Relaxed structures: P42/mnm IrO2(100) on F-43m GaN(110)

1 cell of IrO2(100) on 1 of GaN(110), with [001] along [1-10]; the film is strained by +0.7% and +0.6% in the plane and −0.6% along its normal. The learned potential PET-MAD placed the film on the substrate, for up to three pairs of terminations. DFT then relaxed up to 6 Å on each side of the interface, with the rest of the substrate held and the rest of the film rigid, and the same atoms of each slab alone.

The interface (12 Ga, 6 Ir, 12 N and 12 O atoms), relaxed in r2SCAN+rVV10:
42
Lattice="3.1795 0 0 0 4.4965 0 0 0 44.8" pbc="T T F"
N 0.003 3.362 6.672
Ga 1.592 2.466 6.9
Ga 0.002 0.015 8.229
N 1.591 1.116 8.27
Ga 1.591 2.258 9.881
N 0.001 3.382 9.854
Ga 0 0 11.447
N 1.59 1.124 11.447
Ga 1.59 2.248 13.037
N 0 3.372 13.037
Ga 0 0 14.627
N 1.59 1.124 14.627
Ga 1.59 2.248 16.216
N 0 3.372 16.216
Ga 0 0 17.806
N 1.59 1.124 17.806
Ga 1.59 2.244 19.399
N 0 3.366 19.383
N 1.59 1.119 20.995
Ga 0 4.492 20.961
N 3.179 3.359 22.53
Ga 1.589 2.243 22.601
Ga 3.179 0.023 24.084
N 1.589 1.078 24.21
O 3.179 3.153 25.338
Ir 1.589 2.154 26.001
O 3.179 1.208 26.757
O 1.589 3.474 27.481
Ir 3.179 4.404 28.226
O 1.589 0.805 29.035
O 0 3.055 29.641
Ir 1.59 2.164 30.448
O 0 1.273 31.261
O 1.591 3.524 31.856
Ir 0.001 4.418 32.671
O 1.59 0.797 33.516
O 0 3.042 34.06
Ir 1.59 2.168 34.912
O 0 1.3 35.764
O 1.587 3.528 36.299
Ir 3.177 4.453 37.13
O 1.588 0.51 38.115

The strained slab of P42/mnm IrO2(100) alone (6 Ir and 12 O atoms), relaxed in r2SCAN+rVV10:
18
Lattice="3.1795 0 0 0 4.4965 0 0 0 26.88" pbc="T T F"
O 0 2.886 7.007
Ir 1.59 2.161 7.894
O 0 1.223 8.685
O 1.59 3.458 9.316
Ir 0.001 4.383 10.098
O 1.59 0.766 10.932
O 0.001 3.007 11.507
Ir 1.59 2.13 12.333
O 0 1.24 13.143
O 1.592 3.491 13.738
Ir 0.001 4.386 14.553
O 1.591 0.764 15.398
O 0 3.01 15.942
Ir 1.59 2.135 16.794
O 0.001 1.267 17.646
O 1.587 3.495 18.181
Ir 3.177 4.42 19.012
O 1.588 0.477 19.997
